Relaxed structures: Pm-3m MgAg(100) on Cmcm Fe3Al2Si4(021)

8 cells of MgAg(100) on 2 of Fe3Al2Si4(021), with [012] along [100]; the film is strained by +0.4% and −2.7% in the plane and +1.9% along its normal. The learned potential PET-MAD placed the film on the substrate, for up to three pairs of terminations. DFT then relaxed up to 6 Å on each side of the interface, with the rest of the substrate held and the rest of the film rigid, and the same atoms of each slab alone.

The strained slab of Pm-3m MgAg(100) alone (32 Ag and 32 Mg atoms), relaxed in r2SCAN+rVV10:
64
Lattice="-7.2413 0 0 1.8103 -11.6556 0 0 0 25.6" pbc="T T F"
Ag 0.953 -10.542 7.046
Ag -1.989 -9.085 7.046
Ag -4.931 -7.628 7.046
Ag -0.631 -6.171 7.046
Ag -3.573 -4.715 7.046
Ag -6.515 -3.258 7.046
Ag -2.215 -1.801 7.046
Ag -5.157 -0.344 7.046
Mg -1.197 -11.272 8.637
Mg -4.138 -9.815 8.637
Mg 0.161 -8.358 8.637
Mg -2.781 -6.901 8.637
Mg -5.723 -5.444 8.637
Mg -1.423 -3.987 8.637
Mg -4.365 -2.53 8.637
Mg -0.065 -1.073 8.637
Ag 0.952 -10.542 10.328
Ag -1.99 -9.085 10.328
Ag -4.931 -7.628 10.328
Ag -0.632 -6.171 10.328
Ag -3.574 -4.714 10.328
Ag -6.515 -3.257 10.328
Ag -2.216 -1.8 10.328
Ag -5.158 -0.343 10.328
Mg -1.196 -11.271 11.974
Mg -4.138 -9.815 11.974
Mg 0.161 -8.358 11.974
Mg -2.78 -6.901 11.974
Mg -5.722 -5.444 11.974
Mg -1.423 -3.987 11.974
Mg -4.364 -2.53 11.974
Mg -0.065 -1.073 11.974
Ag 0.953 -10.543 13.649
Ag -1.988 -9.086 13.649
Ag -4.93 -7.629 13.649
Ag -0.631 -6.172 13.649
Ag -3.572 -4.715 13.649
Ag -6.514 -3.258 13.649
Ag -2.215 -1.801 13.649
Ag -5.156 -0.344 13.649
Mg -1.197 -11.273 15.282
Mg -4.139 -9.816 15.282
Mg 0.161 -8.359 15.282
Mg -2.781 -6.902 15.282
Mg -5.723 -5.445 15.282
Mg -1.423 -3.988 15.282
Mg -4.365 -2.531 15.282
Mg -0.065 -1.074 15.282
Ag 0.953 -10.543 16.973
Ag -1.989 -9.086 16.973
Ag -4.93 -7.629 16.973
Ag -0.631 -6.172 16.973
Ag -3.573 -4.715 16.973
Ag -6.514 -3.258 16.973
Ag -2.215 -1.801 16.973
Ag -5.157 -0.344 16.973
Mg -1.197 -11.272 18.554
Mg -4.139 -9.815 18.554
Mg 0.161 -8.358 18.554
Mg -2.781 -6.901 18.554
Mg -5.723 -5.444 18.554
Mg -1.423 -3.987 18.554
Mg -4.365 -2.53 18.554
Mg -0.065 -1.073 18.554

The interface (32 Ag, 24 Al, 36 Fe, 32 Mg and 48 Si atoms), relaxed in r2SCAN+rVV10:
172
Lattice="-7.2413 0 0 1.8103 -11.6556 0 0 0 40.96" pbc="T T F"
Fe -5.434 -5.981 6.668
Fe -1.813 -5.981 6.668
Si -3.624 -7.438 6.839
Si -0.003 -7.438 6.839
Si -3.621 -4.669 7.09
Si 0 -4.669 7.09
Fe -5.433 -0.028 7.139
Fe -1.812 -0.028 7.139
Al -5.432 -2.659 7.253
Al -1.811 -2.659 7.253
Si -5.429 -10.183 7.399
Si -1.808 -10.183 7.399
Si -3.621 -1.066 8.067
Si 0 -1.066 8.067
Fe -3.62 -9.275 8.467
Fe 0 -9.275 8.467
Al -5.431 -7.583 8.58
Al -1.811 -7.583 8.58
Al -5.431 -4.984 8.835
Al -1.81 -4.984 8.835
Fe -3.621 -3.258 8.982
Fe 0 -3.258 8.982
Si -3.621 -11.542 9.357
Si 0 -11.542 9.357
Si -5.43 -2.519 10.118
Si -1.809 -2.519 10.118
Al -5.43 -9.93 10.168
Al -1.81 -9.93 10.168
Si -3.62 -8.045 10.431
Si 0 -8.045 10.431
Fe -3.621 -0.898 10.431
Fe -0.001 -0.898 10.431
Si -3.619 -5.05 10.555
Si 0.002 -5.05 10.555
Fe -5.43 -6.42 10.947
Fe -1.809 -6.42 10.947
Fe -3.621 -3.012 11.696
Fe 0 -3.012 11.696
Si -5.431 -4.393 12.097
Si -1.81 -4.393 12.097
Si -5.431 -1.302 12.128
Si -1.81 -1.302 12.128
Fe -5.431 -8.529 12.208
Fe -1.81 -8.529 12.208
Al -5.431 -11.114 12.472
Al -1.81 -11.114 12.472
Si -3.621 -6.896 12.513
Si 0 -6.896 12.513
Si -3.621 -9.521 13.249
Si 0 -9.521 13.249
Fe -5.431 -6.195 13.668
Fe -1.81 -6.195 13.668
Al -3.621 -4.438 13.868
Al 0 -4.438 13.868
Al -3.621 -1.847 13.923
Al 0 -1.847 13.923
Fe -5.431 -0.09 14.124
Fe -1.81 -0.09 14.124
Si -5.431 -8.419 14.543
Si -1.81 -8.419 14.543
Si -5.431 -11.044 15.279
Si -1.81 -11.044 15.279
Al -3.621 -6.826 15.319
Al 0 -6.826 15.319
Fe -3.621 -9.411 15.584
Fe 0 -9.411 15.584
Si -5.431 -4.982 15.664
Si -1.81 -4.982 15.664
Si -5.431 -1.892 15.695
Si -1.81 -1.892 15.695
Fe -3.622 -3.259 16.104
Fe 0.001 -3.267 16.095
Fe -3.623 -11.532 16.862
Fe -0.001 -11.538 16.859
Si -0.001 -1.248 17.232
Si -5.442 -9.875 17.347
Si -1.809 -9.841 17.325
Si -3.622 -1.229 17.278
Fe -3.618 -5.382 17.375
Fe -0.002 -5.39 17.384
Al -3.632 -7.998 17.627
Al 0.006 -7.982 17.614
Si -5.42 -3.754 17.668
Si -1.824 -3.771 17.67
Si -5.431 -6.382 18.428
Si -1.804 -6.409 18.413
Fe -0.01 -3.1 18.817
Fe -3.612 -3.014 18.863
Al -5.499 -1.299 19.008
Al -1.746 -1.328 19.005
Al -0.076 -10.381 19.173
Al -3.572 -10.335 19.188
Fe -5.485 -8.579 19.296
Fe -1.768 -8.608 19.312
Si -3.602 -5.258 19.672
Si -0.002 -5.271 19.711
Si -3.641 -7.78 20.354
Si 0.042 -7.686 20.477
Al -5.39 -3.683 20.456
Al -1.827 -3.744 20.582
Fe -1.827 -6.28 20.699
Si -5.463 -10.278 20.791
Fe -5.377 -6.208 20.754
Si -0.013 -1.862 20.846
Si -3.589 -1.557 20.761
Si -1.844 -10.776 21.103
Fe -5.709 -0.209 21.103
Fe -1.631 -0.221 21.123
Ag -1.809 -8.58 22.171
Ag -3.309 -5.09 22.615
Ag -4.598 -7.962 22.801
Ag 0.022 -6.512 22.8
Ag -1.851 -2.381 22.809
Ag -5.961 -3.816 22.939
Ag -4.478 -1.206 23.122
Ag 1.595 -10.842 23.17
Mg -3.265 -10.214 24.104
Mg 0.439 -8.752 24.418
Mg -2.315 -7.251 24.439
Mg -1.02 -4.487 24.394
Mg -6.846 -1.577 24.39
Mg -2.413 -0.087 24.46
Mg -5.207 -5.925 24.561
Mg -3.804 -3.182 24.674
Ag 1.546 -10.948 26.032
Ag -4.44 -8.212 26.004
Ag -4.654 -0.761 26.018
Ag -0.165 -6.608 26.114
Ag -6.095 -3.727 26.087
Ag -1.664 -2.278 26.124
Ag -1.531 -9.573 26.158
Ag -3.048 -5.271 26.21
Mg -3.641 -10.293 27.773
Mg 0.658 -8.836 27.773
Mg -2.284 -7.379 27.773
Mg -5.225 -5.922 27.773
Mg -0.926 -4.465 27.773
Mg -3.868 -3.008 27.773
Mg -6.809 -1.551 27.773
Mg -2.51 -0.094 27.773
Ag 1.45 -11.021 29.448
Ag -1.492 -9.565 29.448
Ag -4.433 -8.108 29.448
Ag -0.134 -6.651 29.448
Ag -3.076 -5.194 29.448
Ag -6.017 -3.737 29.448
Ag -1.718 -2.28 29.448
Ag -4.66 -0.823 29.448
Mg -3.642 -10.294 31.081
Mg 0.658 -8.837 31.081
Mg -2.284 -7.38 31.081
Mg -5.226 -5.923 31.081
Mg -0.926 -4.466 31.081
Mg -3.868 -3.01 31.081
Mg -6.81 -1.553 31.081
Mg -2.51 -0.096 31.081
Ag 1.45 -11.021 32.772
Ag -1.492 -9.564 32.772
Ag -4.434 -8.107 32.772
Ag -0.134 -6.65 32.772
Ag -3.076 -5.193 32.772
Ag -6.018 -3.737 32.772
Ag -1.718 -2.28 32.772
Ag -4.66 -0.823 32.772
Mg -3.642 -10.293 34.354
Mg 0.658 -8.837 34.354
Mg -2.284 -7.38 34.354
Mg -5.226 -5.923 34.354
Mg -0.926 -4.466 34.354
Mg -3.868 -3.009 34.354
Mg -6.81 -1.552 34.354
Mg -2.51 -0.095 34.354

The interface (32 Ag, 24 Al, 36 Fe, 32 Mg and 48 Si atoms), relaxed in r2SCAN+rVV10:
172
Lattice="-7.2413 0 0 1.8103 -11.6556 0 0 0 40.96" pbc="T T F"
Fe -3.623 -3.103 6.505
Fe -0.003 -3.103 6.505
Si -5.43 -1.61 6.735
Si -1.809 -1.61 6.735
Al -3.625 -5.678 6.751
Al -0.005 -5.678 6.751
Si -5.433 -4.14 7.408
Si -1.812 -4.14 7.408
Al -3.622 -10.74 7.697
Al -0.002 -10.74 7.697
Al -3.621 -8.146 7.896
Al 0 -8.146 7.896
Fe -3.62 -0.852 7.869
Fe 0 -0.852 7.869
Fe -5.431 -6.341 8.303
Fe -1.81 -6.341 8.303
Si -3.621 -3.004 8.748
Si -0.001 -3.004 8.748
Si -3.62 -5.695 9.468
Si 0.001 -5.695 9.468
Al -5.431 -1.338 9.489
Al -1.81 -1.338 9.489
Si -5.432 -11.076 9.625
Si -1.811 -11.076 9.625
Si -5.43 -8.173 9.736
Si -1.809 -8.173 9.736
Fe -5.432 -4.046 9.767
Fe -1.811 -4.046 9.767
Fe -3.621 -9.56 10.225
Fe -0.001 -9.56 10.225
Fe -5.432 -6.182 11.002
Fe -1.812 -6.182 11.002
Si -3.622 -7.556 11.376
Si -0.001 -7.556 11.376
Si -3.622 -4.403 11.416
Si -0.001 -4.403 11.416
Fe -3.622 -11.645 11.522
Fe -0.001 -11.645 11.522
Si -5.431 -10.039 11.787
Si -1.81 -10.039 11.787
Al -5.432 -2.574 11.751
Al -1.812 -2.574 11.751
Si -3.621 -1.007 12.523
Si 0 -1.007 12.523
Fe -3.621 -9.337 12.942
Fe 0 -9.337 12.942
Al -5.431 -7.58 13.143
Al -1.81 -7.58 13.143
Al -5.431 -4.989 13.198
Al -1.81 -4.989 13.198
Fe -3.621 -3.232 13.398
Fe 0 -3.232 13.398
Si -3.621 -11.562 13.817
Si 0 -11.562 13.817
Al -5.431 -9.969 14.594
Al -1.81 -9.969 14.594
Si -5.431 -2.531 14.553
Si -1.81 -2.531 14.553
Si -3.621 -8.124 14.938
Si 0 -8.124 14.938
Fe -3.621 -0.898 14.858
Fe 0 -0.898 14.858
Si -3.621 -5.034 14.969
Si 0 -5.034 14.969
Fe -5.431 -6.415 15.37
Fe -1.81 -6.415 15.37
Fe -3.618 -3.027 16.135
Fe 0.001 -3.027 16.125
Si -5.427 -4.383 16.527
Si -1.81 -4.389 16.516
Si -5.425 -1.292 16.557
Si -1.811 -1.298 16.564
Fe -5.436 -8.523 16.663
Fe -1.816 -8.529 16.66
Al -5.438 -11.122 16.927
Al -1.811 -11.11 16.919
Si -3.627 -6.903 16.951
Si 0.003 -6.897 16.963
Si -3.63 -9.522 17.685
Si -0.005 -9.512 17.688
Fe -1.821 -6.207 18.14
Fe -5.419 -6.172 18.152
Al -3.603 -4.469 18.288
Al -0.008 -4.474 18.264
Al 0.029 -1.872 18.343
Al -3.625 -1.866 18.35
Fe -5.398 -0.098 18.583
Fe -1.844 -0.065 18.563
Si -5.444 -8.386 18.974
Si -1.828 -8.417 18.958
Si -5.426 -11.096 19.714
Si -1.822 -11.042 19.884
Al -3.629 -6.843 19.89
Al 0.005 -6.788 19.864
Fe -3.664 -9.433 19.982
Fe -0.013 -9.376 20.004
Si -1.808 -4.755 20.038
Si -5.419 -4.65 20.027
Si -1.795 -1.927 20.099
Si -5.399 -1.966 20.185
Fe -0.027 -3.347 20.389
Fe -3.57 -3.342 20.497
Fe 0.031 -11.588 21.184
Fe -3.653 -11.597 21.276
Si -1.887 -9.157 21.45
Si 0.03 -1.482 21.66
Si -3.532 -1.318 21.682
Si -5.592 -9.947 21.772
Ag -3.37 -5.484 22.222
Ag -4.155 -8.07 22.345
Ag 0.085 -7.616 22.393
Ag -6.203 -4.737 22.548
Ag -1.678 -3.303 22.736
Ag -1.461 -10.661 23.351
Ag -5.093 -1.341 23.551
Ag -0.491 -0.106 23.569
Mg -2.264 -8.112 24.434
Mg -5.24 -6.64 24.449
Mg -1.002 -5.42 24.416
Mg -3.996 -3.832 24.445
Mg 0.666 -9.386 24.645
Mg 0.195 -2.627 24.704
Mg -3.764 -10.74 24.8
Mg -2.601 -1.15 24.823
Ag -1.487 -10.356 26.274
Ag -0.218 -7.387 26.31
Ag -3.134 -6.012 26.276
Ag -6.067 -4.643 26.295
Ag -1.853 -3.307 26.31
Ag -4.83 -1.683 26.321
Ag -0.418 -0.144 26.348
Ag -4.49 -8.711 26.365
Mg -3.712 -11.104 27.993
Mg 0.587 -9.647 27.993
Mg -2.354 -8.19 27.993
Mg -5.296 -6.733 27.993
Mg -0.997 -5.276 27.993
Mg -3.938 -3.819 27.993
Mg 0.361 -2.362 27.993
Mg -2.581 -0.905 27.993
Ag -1.562 -10.375 29.668
Ag -4.504 -8.918 29.668
Ag -0.205 -7.462 29.668
Ag -3.146 -6.005 29.668
Ag -6.088 -4.548 29.668
Ag -1.789 -3.091 29.668
Ag -4.73 -1.634 29.668
Ag -0.431 -0.177 29.668
Mg -3.712 -11.105 31.301
Mg 0.587 -9.648 31.301
Mg -2.355 -8.191 31.301
Mg -5.297 -6.734 31.301
Mg -0.997 -5.277 31.301
Mg -3.939 -3.82 31.301
Mg 0.361 -2.363 31.301
Mg -2.581 -0.906 31.301
Ag -1.562 -10.375 32.992
Ag -4.504 -8.918 32.992
Ag -0.205 -7.461 32.992
Ag -3.147 -6.004 32.992
Ag -6.088 -4.547 32.992
Ag -1.789 -3.09 32.992
Ag -4.731 -1.633 32.992
Ag -0.431 -0.176 32.992
Mg -3.713 -11.104 34.573
Mg 0.587 -9.647 34.573
Mg -2.355 -8.19 34.573
Mg -5.297 -6.734 34.573
Mg -0.997 -5.277 34.573
Mg -3.939 -3.82 34.573
Mg 0.361 -2.363 34.573
Mg -2.581 -0.906 34.573
